Relaxed structures: Fm-3m Au(110) on Ima2 Ba2In2O5(100)

6 cells of Au(110) on 2 of Ba2In2O5(100), with [1-10] along [001]; the film is strained by +2.5% and −0.9% in the plane and −0.9% along its normal. The learned potential PET-MAD placed the film on the substrate, for up to three pairs of terminations. DFT then relaxed up to 6 Å on each side of the interface, with the rest of the substrate held and the rest of the film rigid, and the same atoms of each slab alone.

The strained slab of Fm-3m Au(110) alone (Au48), relaxed in r2SCAN+rVV10:
48
Lattice="5.9602 0 0 0 12.2181 0 0 0 23.04" pbc="T T F"
Au 0.826 2.886 6.614
Au 3.806 2.887 6.614
Au 0.827 6.957 6.614
Au 3.804 6.956 6.614
Au 0.827 11.031 6.616
Au 3.804 11.03 6.616
Au 5.295 0.849 7.838
Au 2.316 0.85 7.842
Au 2.315 4.92 7.843
Au 5.296 4.922 7.841
Au 2.315 8.993 7.843
Au 5.295 8.993 7.838
Au 0.822 2.881 9.412
Au 3.803 2.882 9.412
Au 0.822 6.955 9.412
Au 3.803 6.955 9.412
Au 0.822 11.028 9.413
Au 3.804 11.027 9.413
Au 2.312 0.845 10.796
Au 5.292 0.845 10.795
Au 2.311 4.918 10.796
Au 5.292 4.917 10.795
Au 2.311 8.99 10.796
Au 5.292 8.99 10.795
Au 0.82 2.88 12.256
Au 3.8 2.88 12.256
Au 0.82 6.952 12.256
Au 3.8 6.952 12.256
Au 0.82 11.025 12.256
Au 3.8 11.025 12.256
Au 2.312 0.841 13.656
Au 5.292 0.841 13.656
Au 2.312 4.914 13.656
Au 5.292 4.914 13.656
Au 2.312 8.986 13.656
Au 5.292 8.986 13.656
Au 0.822 2.875 15.23
Au 3.802 2.875 15.23
Au 0.822 6.948 15.23
Au 3.802 6.948 15.23
Au 0.822 11.021 15.23
Au 3.802 11.021 15.23
Au 2.313 0.839 16.472
Au 5.293 0.839 16.472
Au 2.313 4.912 16.472
Au 5.293 4.912 16.472
Au 2.313 8.984 16.472
Au 5.293 8.984 16.472
